Relaxed structures from a DFT study of these cases:
- a single Cu adatom on bare TiN(100)
- a 2-atom Cu cluster on bare TiN(100)
- a 3-atom Cu cluster on bare TiN(100)
- a 4-atom Cu cluster on bare TiN(100)
- a 5-atom Cu cluster on bare TiN(100)
- a 6-atom Cu cluster on bare TiN(100)

They can include metastable forms and reference structures, such as a clean host or a free molecule. Learned potentials proposed many of the starting structures, and made any amorphous part.

A slab (CuN52Ti52), relaxed in r2SCAN+rVV10 with the first 52 atoms held:
105
Lattice="10.77 0 0 0 10.77 0 0 0 24.9" pbc="T T F"
N 0 0 2
Ti 2.071 0.414 2
N 4.142 0.828 2
Ti 6.214 1.243 2
N 8.285 1.657 2
Ti 10.356 2.071 2
N 1.657 2.485 2
Ti 3.728 2.9 2
N 5.799 3.314 2
Ti 7.87 3.728 2
N 9.942 4.142 2
Ti 1.243 4.556 2
N 3.314 4.971 2
Ti 5.385 5.385 2
N 7.456 5.799 2
Ti 9.527 6.214 2
N 0.828 6.628 2
Ti 2.9 7.042 2
N 4.971 7.456 2
Ti 7.042 7.87 2
N 9.113 8.285 2
Ti 0.414 8.699 2
N 2.485 9.113 2
Ti 4.556 9.527 2
N 6.628 9.942 2
Ti 8.699 10.356 2
Ti 0 0 4.112
N 2.071 0.414 4.112
Ti 4.142 0.828 4.112
N 6.214 1.243 4.112
Ti 8.285 1.657 4.112
N 10.356 2.071 4.112
Ti 1.657 2.485 4.112
N 3.728 2.9 4.112
Ti 5.799 3.314 4.112
N 7.87 3.728 4.112
Ti 9.942 4.142 4.112
N 1.243 4.556 4.112
Ti 3.314 4.971 4.112
N 5.385 5.385 4.112
Ti 7.456 5.799 4.112
N 9.527 6.214 4.112
Ti 0.828 6.628 4.112
N 2.9 7.042 4.112
Ti 4.971 7.456 4.112
N 7.042 7.87 4.112
Ti 9.113 8.285 4.112
N 0.414 8.699 4.112
Ti 2.485 9.113 4.112
N 4.556 9.527 4.112
Ti 6.628 9.942 4.112
N 8.699 10.356 4.112
Ti 2.064 0.419 6.241
N 4.141 0.828 6.246
Ti 6.21 1.242 6.226
N 8.285 1.658 6.242
Ti 10.366 2.066 6.228
Ti 3.721 2.895 6.229
N 5.797 3.314 6.239
Ti 7.87 3.729 6.227
N 9.941 4.142 6.241
Ti 1.244 4.548 6.229
N 3.313 4.97 6.244
Ti 5.384 5.385 6.229
N 7.457 5.8 6.238
Ti 9.528 6.215 6.226
N 0.828 6.628 6.239
Ti 2.897 7.043 6.228
N 4.971 7.456 6.24
Ti 7.044 7.871 6.228
N 9.114 8.286 6.242
Ti 0.414 8.708 6.23
N 2.485 9.113 6.246
Ti 4.555 9.528 6.227
N 6.629 9.942 6.24
Ti 8.706 10.359 6.231
N 0 0.001 6.262
N 1.657 2.485 6.262
Ti 8.281 1.663 8.238
Ti 5.797 3.316 8.236
Ti 9.936 4.141 8.238
Ti 3.317 4.972 8.242
Ti 7.456 5.8 8.235
Ti 0.827 6.621 8.236
Ti 4.973 7.457 8.236
Ti 9.117 8.281 8.241
Ti 6.635 9.942 8.237
Ti 10.74 0 8.306
N 2.108 0.388 8.333
Ti 4.157 0.826 8.255
Ti 1.651 2.515 8.308
Ti 2.486 9.098 8.254
N 6.216 1.245 8.39
N 10.334 2.085 8.35
N 3.736 2.907 8.378
N 7.869 3.732 8.389
N 1.24 4.558 8.396
N 5.386 5.385 8.39
N 9.525 6.216 8.389
N 2.901 7.038 8.391
N 7.041 7.87 8.39
N 0.411 8.688 8.378
N 4.563 9.523 8.386
N 8.696 10.357 8.397
Cu 1.704 0.675 10.264

A slab (CuN52Ti52), relaxed in r2SCAN+rVV10 with the first 52 atoms held:
105
Lattice="10.77 0 0 0 10.77 0 0 0 24.9" pbc="T T F"
N 0 0 2
Ti 2.071 0.414 2
N 4.142 0.828 2
Ti 6.214 1.243 2
N 8.285 1.657 2
Ti 10.356 2.071 2
N 1.657 2.485 2
Ti 3.728 2.9 2
N 5.799 3.314 2
Ti 7.87 3.728 2
N 9.942 4.142 2
Ti 1.243 4.556 2
N 3.314 4.971 2
Ti 5.385 5.385 2
N 7.456 5.799 2
Ti 9.527 6.214 2
N 0.828 6.628 2
Ti 2.9 7.042 2
N 4.971 7.456 2
Ti 7.042 7.87 2
N 9.113 8.285 2
Ti 0.414 8.699 2
N 2.485 9.113 2
Ti 4.556 9.527 2
N 6.628 9.942 2
Ti 8.699 10.356 2
Ti 0 0 4.112
N 2.071 0.414 4.112
Ti 4.142 0.828 4.112
N 6.214 1.243 4.112
Ti 8.285 1.657 4.112
N 10.356 2.071 4.112
Ti 1.657 2.485 4.112
N 3.728 2.9 4.112
Ti 5.799 3.314 4.112
N 7.87 3.728 4.112
Ti 9.942 4.142 4.112
N 1.243 4.556 4.112
Ti 3.314 4.971 4.112
N 5.385 5.385 4.112
Ti 7.456 5.799 4.112
N 9.527 6.214 4.112
Ti 0.828 6.628 4.112
N 2.9 7.042 4.112
Ti 4.971 7.456 4.112
N 7.042 7.87 4.112
Ti 9.113 8.285 4.112
N 0.414 8.699 4.112
Ti 2.485 9.113 4.112
N 4.556 9.527 4.112
Ti 6.628 9.942 4.112
N 8.699 10.356 4.112
N 0 0 6.237
Ti 2.069 0.414 6.224
N 4.141 0.829 6.24
Ti 6.212 1.25 6.228
N 8.284 1.658 6.241
Ti 10.355 2.07 6.224
N 1.657 2.485 6.24
Ti 3.731 2.91 6.225
Ti 7.864 3.728 6.227
N 9.942 4.142 6.238
Ti 1.25 4.556 6.224
Ti 5.378 5.38 6.237
N 7.456 5.799 6.243
Ti 9.527 6.213 6.223
N 0.829 6.628 6.242
Ti 2.905 7.034 6.227
N 4.971 7.455 6.248
Ti 7.041 7.869 6.225
N 9.113 8.285 6.238
Ti 0.414 8.7 6.226
N 2.486 9.111 6.239
Ti 4.556 9.522 6.225
N 6.627 9.943 6.24
Ti 8.7 10.358 6.226
N 5.798 3.314 6.258
N 3.314 4.97 6.262
Ti 10.769 0 8.236
Ti 4.138 0.825 8.236
Ti 8.286 1.661 8.24
Ti 1.659 2.479 8.238
Ti 9.949 4.142 8.234
Ti 7.475 5.8 8.249
Ti 0.827 6.633 8.239
Ti 9.112 8.286 8.235
Ti 2.484 9.111 8.235
Ti 6.628 9.947 8.236
Ti 5.798 3.289 8.292
Ti 3.275 4.964 8.311
N 5.421 5.41 8.328
Ti 4.972 7.472 8.262
N 2.068 0.413 8.387
N 6.213 1.24 8.395
N 10.354 2.069 8.388
N 3.716 2.88 8.352
N 7.879 3.725 8.38
N 1.241 4.554 8.393
N 9.531 6.215 8.389
N 2.889 7.051 8.37
N 7.047 7.877 8.384
N 0.414 8.7 8.389
N 4.554 9.529 8.391
N 8.699 10.355 8.389
Cu 5.058 5.132 10.253

A slab (CuN52Ti52), relaxed in RPBE with the first 52 atoms held:
105
Lattice="10.77 0 0 0 10.77 0 0 0 24.9" pbc="T T F"
N 0 0 2
Ti 2.071 0.414 2
N 4.142 0.828 2
Ti 6.214 1.243 2
N 8.285 1.657 2
Ti 10.356 2.071 2
N 1.657 2.485 2
Ti 3.728 2.9 2
N 5.799 3.314 2
Ti 7.87 3.728 2
N 9.942 4.142 2
Ti 1.243 4.556 2
N 3.314 4.971 2
Ti 5.385 5.385 2
N 7.456 5.799 2
Ti 9.527 6.214 2
N 0.828 6.628 2
Ti 2.9 7.042 2
N 4.971 7.456 2
Ti 7.042 7.87 2
N 9.113 8.285 2
Ti 0.414 8.699 2
N 2.485 9.113 2
Ti 4.556 9.527 2
N 6.628 9.942 2
Ti 8.699 10.356 2
Ti 0 0 4.112
N 2.071 0.414 4.112
Ti 4.142 0.828 4.112
N 6.214 1.243 4.112
Ti 8.285 1.657 4.112
N 10.356 2.071 4.112
Ti 1.657 2.485 4.112
N 3.728 2.9 4.112
Ti 5.799 3.314 4.112
N 7.87 3.728 4.112
Ti 9.942 4.142 4.112
N 1.243 4.556 4.112
Ti 3.314 4.971 4.112
N 5.385 5.385 4.112
Ti 7.456 5.799 4.112
N 9.527 6.214 4.112
Ti 0.828 6.628 4.112
N 2.9 7.042 4.112
Ti 4.971 7.456 4.112
N 7.042 7.87 4.112
Ti 9.113 8.285 4.112
N 0.414 8.699 4.112
Ti 2.485 9.113 4.112
N 4.556 9.527 4.112
Ti 6.628 9.942 4.112
N 8.699 10.356 4.112
N 0.002 0.003 6.306
Ti 2.059 0.422 6.273
N 4.141 0.827 6.278
Ti 6.213 1.243 6.269
N 8.286 1.659 6.278
Ti 10.368 2.063 6.274
N 1.655 2.483 6.306
Ti 3.715 2.895 6.282
N 5.796 3.313 6.278
Ti 7.87 3.73 6.274
N 9.941 4.143 6.279
Ti 1.244 4.543 6.28
N 3.312 4.967 6.285
Ti 5.382 5.383 6.276
N 7.456 5.801 6.279
Ti 9.53 6.219 6.273
N 0.828 6.628 6.279
Ti 2.896 7.037 6.273
N 4.971 7.455 6.278
Ti 7.046 7.872 6.276
N 9.115 8.289 6.285
Ti 0.413 8.713 6.282
N 2.485 9.113 6.279
Ti 4.556 9.526 6.273
N 6.631 9.943 6.278
Ti 8.712 10.36 6.28
Ti 4.146 0.826 8.305
Ti 8.28 1.66 8.303
Ti 5.796 3.313 8.303
Ti 9.939 4.148 8.304
Ti 3.308 4.963 8.314
Ti 7.457 5.801 8.304
Ti 0.828 6.628 8.303
Ti 4.97 7.455 8.303
Ti 9.119 8.293 8.314
Ti 2.487 9.108 8.305
Ti 6.63 9.943 8.302
Ti 0.01 0.015 8.415
N 2.104 0.392 8.396
N 10.323 2.094 8.403
Ti 1.648 2.47 8.415
N 6.213 1.243 8.475
N 3.731 2.896 8.484
N 7.866 3.732 8.477
N 1.237 4.559 8.481
N 5.385 5.384 8.48
N 9.526 6.219 8.478
N 2.901 7.037 8.477
N 7.042 7.872 8.479
N 0.419 8.697 8.483
N 4.561 9.523 8.473
N 8.695 10.36 8.482
Cu 0.896 1.198 10.766

A slab (CuN52Ti52), relaxed in PBEsol with the first 52 atoms held:
105
Lattice="10.77 0 0 0 10.77 0 0 0 24.9" pbc="T T F"
N 0 0 2
Ti 2.071 0.414 2
N 4.142 0.828 2
Ti 6.214 1.243 2
N 8.285 1.657 2
Ti 10.356 2.071 2
N 1.657 2.485 2
Ti 3.728 2.9 2
N 5.799 3.314 2
Ti 7.87 3.728 2
N 9.942 4.142 2
Ti 1.243 4.556 2
N 3.314 4.971 2
Ti 5.385 5.385 2
N 7.456 5.799 2
Ti 9.527 6.214 2
N 0.828 6.628 2
Ti 2.9 7.042 2
N 4.971 7.456 2
Ti 7.042 7.87 2
N 9.113 8.285 2
Ti 0.414 8.699 2
N 2.485 9.113 2
Ti 4.556 9.527 2
N 6.628 9.942 2
Ti 8.699 10.356 2
Ti 0 0 4.112
N 2.071 0.414 4.112
Ti 4.142 0.828 4.112
N 6.214 1.243 4.112
Ti 8.285 1.657 4.112
N 10.356 2.071 4.112
Ti 1.657 2.485 4.112
N 3.728 2.9 4.112
Ti 5.799 3.314 4.112
N 7.87 3.728 4.112
Ti 9.942 4.142 4.112
N 1.243 4.556 4.112
Ti 3.314 4.971 4.112
N 5.385 5.385 4.112
Ti 7.456 5.799 4.112
N 9.527 6.214 4.112
Ti 0.828 6.628 4.112
N 2.9 7.042 4.112
Ti 4.971 7.456 4.112
N 7.042 7.87 4.112
Ti 9.113 8.285 4.112
N 0.414 8.699 4.112
Ti 2.485 9.113 4.112
N 4.556 9.527 4.112
Ti 6.628 9.942 4.112
N 8.699 10.356 4.112
N 0 0.001 6.239
Ti 2.065 0.418 6.217
N 4.141 0.828 6.226
Ti 6.21 1.242 6.205
N 8.285 1.658 6.221
Ti 10.365 2.067 6.207
N 1.657 2.485 6.24
Ti 3.721 2.895 6.208
N 5.797 3.314 6.219
Ti 7.87 3.729 6.205
N 9.941 4.141 6.221
Ti 1.244 4.549 6.206
N 3.314 4.971 6.223
Ti 5.385 5.386 6.207
N 7.457 5.799 6.219
Ti 9.527 6.214 6.204
N 0.828 6.628 6.218
Ti 2.898 7.044 6.206
N 4.971 7.456 6.22
Ti 7.044 7.87 6.206
N 9.114 8.285 6.222
Ti 0.413 8.708 6.208
N 2.485 9.114 6.226
Ti 4.555 9.527 6.206
N 6.629 9.942 6.219
Ti 8.706 10.358 6.208
Ti 4.159 0.827 8.216
Ti 8.282 1.663 8.201
Ti 5.798 3.316 8.198
Ti 9.936 4.141 8.201
Ti 3.318 4.972 8.203
Ti 7.456 5.8 8.198
Ti 0.827 6.622 8.197
Ti 4.973 7.457 8.199
Ti 9.116 8.281 8.203
Ti 2.487 9.097 8.216
Ti 6.635 9.941 8.199
N 2.11 0.387 8.315
N 10.335 2.085 8.325
Ti 1.651 2.519 8.259
N 3.736 2.908 8.348
N 0.41 8.688 8.348
Ti 10.737 10.768 8.258
N 6.217 1.245 8.357
N 7.869 3.732 8.356
N 1.24 4.56 8.362
N 5.386 5.385 8.358
N 9.524 6.215 8.356
N 2.901 7.037 8.358
N 7.041 7.869 8.357
N 4.564 9.522 8.353
N 8.695 10.356 8.364
Cu 1.7 0.673 10.204

A slab (Cu2N52Ti52), relaxed in r2SCAN+rVV10 with the first 52 atoms held:
106
Lattice="10.77 0 0 0 10.77 0 0 0 24.9" pbc="T T F"
N 0 0 2
Ti 2.071 0.414 2
N 4.142 0.828 2
Ti 6.214 1.243 2
N 8.285 1.657 2
Ti 10.356 2.071 2
N 1.657 2.485 2
Ti 3.728 2.9 2
N 5.799 3.314 2
Ti 7.87 3.728 2
N 9.942 4.142 2
Ti 1.243 4.556 2
N 3.314 4.971 2
Ti 5.385 5.385 2
N 7.456 5.799 2
Ti 9.527 6.214 2
N 0.828 6.628 2
Ti 2.9 7.042 2
N 4.971 7.456 2
Ti 7.042 7.87 2
N 9.113 8.285 2
Ti 0.414 8.699 2
N 2.485 9.113 2
Ti 4.556 9.527 2
N 6.628 9.942 2
Ti 8.699 10.356 2
Ti 0 0 4.112
N 2.071 0.414 4.112
Ti 4.142 0.828 4.112
N 6.214 1.243 4.112
Ti 8.285 1.657 4.112
N 10.356 2.071 4.112
Ti 1.657 2.485 4.112
N 3.728 2.9 4.112
Ti 5.799 3.314 4.112
N 7.87 3.728 4.112
Ti 9.942 4.142 4.112
N 1.243 4.556 4.112
Ti 3.314 4.971 4.112
N 5.385 5.385 4.112
Ti 7.456 5.799 4.112
N 9.527 6.214 4.112
Ti 0.828 6.628 4.112
N 2.9 7.042 4.112
Ti 4.971 7.456 4.112
N 7.042 7.87 4.112
Ti 9.113 8.285 4.112
N 0.414 8.699 4.112
Ti 2.485 9.113 4.112
N 4.556 9.527 4.112
Ti 6.628 9.942 4.112
N 8.699 10.356 4.112
Ti 6.204 1.244 6.225
N 8.285 1.657 6.237
Ti 10.365 2.071 6.225
Ti 7.873 3.729 6.218
N 9.941 4.143 6.237
Ti 1.245 4.55 6.229
N 3.315 4.971 6.25
Ti 5.388 5.384 6.221
N 7.457 5.799 6.236
Ti 9.524 6.214 6.222
N 0.827 6.626 6.238
Ti 2.9 7.042 6.216
N 4.972 7.458 6.238
Ti 7.045 7.87 6.222
N 9.113 8.285 6.236
Ti 0.412 8.7 6.221
Ti 4.554 9.534 6.229
N 6.628 9.941 6.237
Ti 8.696 10.356 6.219
N -0.001 -0.001 6.25
Ti 2.079 0.424 6.254
N 4.143 0.828 6.258
N 1.656 2.486 6.259
Ti 3.72 2.889 6.254
N 5.8 3.314 6.25
N 2.484 9.113 6.25
Ti 8.285 1.657 8.234
Ti 9.923 4.151 8.235
Ti 3.317 5.012 8.25
Ti 7.456 5.806 8.234
Ti 0.82 6.619 8.235
Ti 4.979 7.465 8.235
Ti 9.113 8.277 8.234
Ti 2.482 9.072 8.25
Ti 6.646 9.934 8.235
Ti 4.209 0.78 8.299
Ti 1.59 2.534 8.3
Ti 5.836 3.325 8.25
Ti 10.734 10.758 8.25
N 2.036 0.361 8.362
N 6.226 1.238 8.383
N 10.344 2.075 8.383
N 3.763 2.953 8.361
N 7.872 3.733 8.393
N 1.232 4.565 8.384
N 5.394 5.396 8.381
N 9.525 6.217 8.388
N 2.9 7.042 8.399
N 7.045 7.867 8.388
N 0.405 8.688 8.381
N 4.567 9.519 8.384
N 8.697 10.351 8.393
Cu 2.269 0.714 10.235
Cu 3.529 2.603 10.234

A slab (Cu2N52Ti52), relaxed in r2SCAN+rVV10 with the first 52 atoms held:
106
Lattice="10.77 0 0 0 10.77 0 0 0 24.9" pbc="T T F"
N 0 0 2
Ti 2.071 0.414 2
N 4.142 0.828 2
Ti 6.214 1.243 2
N 8.285 1.657 2
Ti 10.356 2.071 2
N 1.657 2.485 2
Ti 3.728 2.9 2
N 5.799 3.314 2
Ti 7.87 3.728 2
N 9.942 4.142 2
Ti 1.243 4.556 2
N 3.314 4.971 2
Ti 5.385 5.385 2
N 7.456 5.799 2
Ti 9.527 6.214 2
N 0.828 6.628 2
Ti 2.9 7.042 2
N 4.971 7.456 2
Ti 7.042 7.87 2
N 9.113 8.285 2
Ti 0.414 8.699 2
N 2.485 9.113 2
Ti 4.556 9.527 2
N 6.628 9.942 2
Ti 8.699 10.356 2
Ti 0 0 4.112
N 2.071 0.414 4.112
Ti 4.142 0.828 4.112
N 6.214 1.243 4.112
Ti 8.285 1.657 4.112
N 10.356 2.071 4.112
Ti 1.657 2.485 4.112
N 3.728 2.9 4.112
Ti 5.799 3.314 4.112
N 7.87 3.728 4.112
Ti 9.942 4.142 4.112
N 1.243 4.556 4.112
Ti 3.314 4.971 4.112
N 5.385 5.385 4.112
Ti 7.456 5.799 4.112
N 9.527 6.214 4.112
Ti 0.828 6.628 4.112
N 2.9 7.042 4.112
Ti 4.971 7.456 4.112
N 7.042 7.87 4.112
Ti 9.113 8.285 4.112
N 0.414 8.699 4.112
Ti 2.485 9.113 4.112
N 4.556 9.527 4.112
Ti 6.628 9.942 4.112
N 8.699 10.356 4.112
N 10.769 0 6.248
Ti 2.073 0.415 6.249
N 4.143 0.828 6.249
Ti 6.212 1.243 6.225
N 8.284 1.658 6.239
Ti 10.36 2.07 6.227
N 1.657 2.487 6.248
Ti 3.726 2.895 6.226
N 5.799 3.314 6.239
Ti 7.87 3.73 6.223
N 9.941 4.142 6.239
Ti 1.242 4.556 6.225
N 3.315 4.971 6.239
Ti 5.388 5.385 6.223
N 7.456 5.799 6.237
Ti 9.525 6.213 6.223
N 0.828 6.628 6.239
Ti 2.901 7.043 6.224
N 4.971 7.456 6.239
Ti 7.042 7.868 6.223
N 9.113 8.284 6.239
Ti 0.415 8.702 6.227
N 2.485 9.112 6.248
Ti 4.553 9.53 6.227
N 6.628 9.941 6.239
Ti 8.698 10.355 6.224
Ti 8.277 1.662 8.236
Ti 5.799 3.321 8.236
Ti 9.934 4.142 8.236
Ti 3.32 4.978 8.236
Ti 7.456 5.799 8.235
Ti 0.823 6.62 8.236
Ti 4.978 7.456 8.236
Ti 9.113 8.277 8.236
Ti 6.635 9.936 8.236
Ti 4.194 0.836 8.262
Ti 1.65 2.535 8.259
Ti 2.492 9.066 8.254
Ti 10.723 10.764 8.252
N 2.062 0.408 8.352
N 6.215 1.244 8.395
N 10.346 2.077 8.377
N 3.736 2.911 8.371
N 7.871 3.731 8.388
N 1.241 4.558 8.395
N 5.388 5.385 8.388
N 9.525 6.214 8.389
N 2.902 7.041 8.395
N 7.042 7.868 8.389
N 0.408 8.69 8.379
N 4.567 9.52 8.374
N 8.697 10.354 8.396
Cu 2.167 0.482 10.202
Cu 2.482 0.699 12.367

A slab (Cu2N52Ti52), relaxed in r2SCAN+rVV10 with the first 52 atoms held:
106
Lattice="10.77 0 0 0 10.77 0 0 0 24.9" pbc="T T F"
N 0 0 2
Ti 2.071 0.414 2
N 4.142 0.828 2
Ti 6.214 1.243 2
N 8.285 1.657 2
Ti 10.356 2.071 2
N 1.657 2.485 2
Ti 3.728 2.9 2
N 5.799 3.314 2
Ti 7.87 3.728 2
N 9.942 4.142 2
Ti 1.243 4.556 2
N 3.314 4.971 2
Ti 5.385 5.385 2
N 7.456 5.799 2
Ti 9.527 6.214 2
N 0.828 6.628 2
Ti 2.9 7.042 2
N 4.971 7.456 2
Ti 7.042 7.87 2
N 9.113 8.285 2
Ti 0.414 8.699 2
N 2.485 9.113 2
Ti 4.556 9.527 2
N 6.628 9.942 2
Ti 8.699 10.356 2
Ti 0 0 4.112
N 2.071 0.414 4.112
Ti 4.142 0.828 4.112
N 6.214 1.243 4.112
Ti 8.285 1.657 4.112
N 10.356 2.071 4.112
Ti 1.657 2.485 4.112
N 3.728 2.9 4.112
Ti 5.799 3.314 4.112
N 7.87 3.728 4.112
Ti 9.942 4.142 4.112
N 1.243 4.556 4.112
Ti 3.314 4.971 4.112
N 5.385 5.385 4.112
Ti 7.456 5.799 4.112
N 9.527 6.214 4.112
Ti 0.828 6.628 4.112
N 2.9 7.042 4.112
Ti 4.971 7.456 4.112
N 7.042 7.87 4.112
Ti 9.113 8.285 4.112
N 0.414 8.699 4.112
Ti 2.485 9.113 4.112
N 4.556 9.527 4.112
Ti 6.628 9.942 4.112
N 8.699 10.356 4.112
N 0 0.001 6.249
Ti 2.069 0.408 6.228
N 4.142 0.829 6.239
Ti 6.213 1.244 6.224
N 8.284 1.657 6.239
Ti 10.356 2.071 6.226
N 1.658 2.485 6.239
Ti 3.73 2.899 6.223
N 5.799 3.314 6.237
Ti 7.868 3.727 6.224
N 9.941 4.142 6.239
Ti 1.244 4.558 6.225
N 3.314 4.971 6.239
Ti 5.385 5.382 6.224
N 7.456 5.798 6.239
Ti 9.529 6.216 6.228
N 0.828 6.627 6.249
Ti 2.895 7.046 6.229
N 4.971 7.455 6.239
Ti 7.041 7.87 6.225
N 9.112 8.285 6.249
Ti 4.554 9.528 6.227
N 6.627 9.942 6.239
Ti 8.702 10.355 6.228
Ti 0.418 8.699 6.253
N 2.486 9.113 6.25
Ti 4.142 0.838 8.237
Ti 8.276 1.657 8.237
Ti 1.663 2.494 8.236
Ti 5.799 3.314 8.235
Ti 9.936 4.134 8.237
Ti 3.321 4.971 8.236
Ti 7.456 5.791 8.236
Ti 4.979 7.449 8.237
Ti 6.619 9.947 8.237
Ti 10.763 0.05 8.257
Ti 0.835 6.578 8.256
Ti 9.065 8.278 8.251
Ti 2.543 9.121 8.27
N 2.079 0.427 8.371
N 6.214 1.246 8.39
N 10.354 2.073 8.396
N 3.731 2.9 8.389
N 7.868 3.728 8.39
N 1.244 4.555 8.396
N 5.385 5.382 8.389
N 9.521 6.205 8.381
N 2.911 7.033 8.371
N 7.04 7.868 8.397
N 0.395 8.695 8.355
N 4.559 9.529 8.396
N 8.69 10.361 8.381
Cu 0.598 8.737 10.198
Cu 1.263 8.875 12.288

A slab (Cu2N52Ti52), relaxed in RPBE with the first 52 atoms held:
106
Lattice="10.77 0 0 0 10.77 0 0 0 24.9" pbc="T T F"
N 0 0 2
Ti 2.071 0.414 2
N 4.142 0.828 2
Ti 6.214 1.243 2
N 8.285 1.657 2
Ti 10.356 2.071 2
N 1.657 2.485 2
Ti 3.728 2.9 2
N 5.799 3.314 2
Ti 7.87 3.728 2
N 9.942 4.142 2
Ti 1.243 4.556 2
N 3.314 4.971 2
Ti 5.385 5.385 2
N 7.456 5.799 2
Ti 9.527 6.214 2
N 0.828 6.628 2
Ti 2.9 7.042 2
N 4.971 7.456 2
Ti 7.042 7.87 2
N 9.113 8.285 2
Ti 0.414 8.699 2
N 2.485 9.113 2
Ti 4.556 9.527 2
N 6.628 9.942 2
Ti 8.699 10.356 2
Ti 0 0 4.112
N 2.071 0.414 4.112
Ti 4.142 0.828 4.112
N 6.214 1.243 4.112
Ti 8.285 1.657 4.112
N 10.356 2.071 4.112
Ti 1.657 2.485 4.112
N 3.728 2.9 4.112
Ti 5.799 3.314 4.112
N 7.87 3.728 4.112
Ti 9.942 4.142 4.112
N 1.243 4.556 4.112
Ti 3.314 4.971 4.112
N 5.385 5.385 4.112
Ti 7.456 5.799 4.112
N 9.527 6.214 4.112
Ti 0.828 6.628 4.112
N 2.9 7.042 4.112
Ti 4.971 7.456 4.112
N 7.042 7.87 4.112
Ti 9.113 8.285 4.112
N 0.414 8.699 4.112
Ti 2.485 9.113 4.112
N 4.556 9.527 4.112
Ti 6.628 9.942 4.112
N 8.699 10.356 4.112
N 0.001 0 6.289
Ti 2.078 0.424 6.299
N 4.142 0.828 6.297
Ti 6.202 1.244 6.274
N 8.285 1.657 6.275
Ti 10.367 2.07 6.274
N 1.657 2.486 6.297
Ti 3.721 2.89 6.299
N 5.798 3.314 6.289
Ti 7.871 3.728 6.265
N 9.942 4.142 6.276
Ti 1.246 4.549 6.278
N 3.316 4.97 6.289
Ti 5.388 5.384 6.267
N 7.457 5.799 6.274
Ti 9.525 6.213 6.268
N 0.828 6.626 6.276
Ti 2.9 7.042 6.263
N 4.971 7.458 6.276
Ti 7.045 7.87 6.268
N 9.113 8.285 6.274
Ti 0.411 8.7 6.267
N 2.483 9.114 6.289
Ti 4.553 9.535 6.278
N 6.628 9.942 6.276
Ti 8.698 10.356 6.265
Ti 8.285 1.657 8.3
Ti 5.833 3.325 8.317
Ti 9.926 4.149 8.302
Ti 3.317 5.009 8.317
Ti 7.457 5.806 8.3
Ti 0.82 6.62 8.3
Ti 4.979 7.464 8.301
Ti 9.112 8.278 8.3
Ti 2.482 9.075 8.317
Ti 6.643 9.935 8.302
Ti 10.736 10.759 8.318
Ti 4.193 0.79 8.368
Ti 1.606 2.523 8.368
N 2.042 0.37 8.472
N 6.224 1.239 8.471
N 10.345 2.075 8.472
N 3.757 2.944 8.472
N 7.873 3.732 8.481
N 1.233 4.564 8.473
N 5.394 5.395 8.469
N 9.525 6.216 8.476
N 2.9 7.042 8.488
N 7.044 7.868 8.476
N 0.405 8.689 8.469
N 4.566 9.519 8.473
N 8.697 10.352 8.482
Cu 2.253 0.69 10.432
Cu 3.546 2.625 10.432

A slab (Cu2N52Ti52), relaxed in PBEsol with the first 52 atoms held:
106
Lattice="10.77 0 0 0 10.77 0 0 0 24.9" pbc="T T F"
N 0 0 2
Ti 2.071 0.414 2
N 4.142 0.828 2
Ti 6.214 1.243 2
N 8.285 1.657 2
Ti 10.356 2.071 2
N 1.657 2.485 2
Ti 3.728 2.9 2
N 5.799 3.314 2
Ti 7.87 3.728 2
N 9.942 4.142 2
Ti 1.243 4.556 2
N 3.314 4.971 2
Ti 5.385 5.385 2
N 7.456 5.799 2
Ti 9.527 6.214 2
N 0.828 6.628 2
Ti 2.9 7.042 2
N 4.971 7.456 2
Ti 7.042 7.87 2
N 9.113 8.285 2
Ti 0.414 8.699 2
N 2.485 9.113 2
Ti 4.556 9.527 2
N 6.628 9.942 2
Ti 8.699 10.356 2
Ti 0 0 4.112
N 2.071 0.414 4.112
Ti 4.142 0.828 4.112
N 6.214 1.243 4.112
Ti 8.285 1.657 4.112
N 10.356 2.071 4.112
Ti 1.657 2.485 4.112
N 3.728 2.9 4.112
Ti 5.799 3.314 4.112
N 7.87 3.728 4.112
Ti 9.942 4.142 4.112
N 1.243 4.556 4.112
Ti 3.314 4.971 4.112
N 5.385 5.385 4.112
Ti 7.456 5.799 4.112
N 9.527 6.214 4.112
Ti 0.828 6.628 4.112
N 2.9 7.042 4.112
Ti 4.971 7.456 4.112
N 7.042 7.87 4.112
Ti 9.113 8.285 4.112
N 0.414 8.699 4.112
Ti 2.485 9.113 4.112
N 4.556 9.527 4.112
Ti 6.628 9.942 4.112
N 8.699 10.356 4.112
N 0 -0.001 6.23
Ti 2.08 0.426 6.233
N 4.145 0.826 6.237
Ti 6.204 1.243 6.205
N 8.285 1.657 6.216
Ti 10.365 2.071 6.205
N 1.655 2.488 6.238
Ti 3.72 2.888 6.233
N 5.799 3.314 6.23
Ti 7.872 3.729 6.198
N 9.941 4.143 6.217
Ti 1.246 4.551 6.208
N 3.316 4.971 6.229
Ti 5.389 5.385 6.201
N 7.457 5.799 6.216
Ti 9.524 6.214 6.201
N 0.827 6.626 6.217
Ti 2.9 7.042 6.196
N 4.972 7.458 6.217
Ti 7.045 7.87 6.201
N 9.112 8.285 6.216
Ti 0.411 8.699 6.201
N 2.483 9.113 6.229
Ti 4.553 9.533 6.208
N 6.628 9.941 6.217
Ti 8.697 10.355 6.198
Ti 8.285 1.657 8.195
Ti 5.837 3.326 8.212
Ti 9.923 4.151 8.198
Ti 3.317 5.013 8.212
Ti 7.456 5.807 8.196
Ti 0.82 6.619 8.196
Ti 4.979 7.465 8.196
Ti 9.113 8.277 8.196
Ti 2.482 9.07 8.212
Ti 6.646 9.933 8.198
Ti 10.732 10.758 8.212
N 2.035 0.359 8.331
Ti 4.212 0.779 8.256
Ti 1.587 2.535 8.256
N 3.765 2.954 8.33
N 5.395 5.396 8.349
N 0.404 8.688 8.349
N 6.227 1.238 8.352
N 10.343 2.076 8.352
N 7.873 3.733 8.36
N 1.231 4.566 8.353
N 9.525 6.216 8.355
N 2.9 7.042 8.365
N 7.045 7.867 8.355
N 4.568 9.518 8.353
N 8.696 10.351 8.36
Cu 2.269 0.712 10.184
Cu 3.529 2.603 10.184
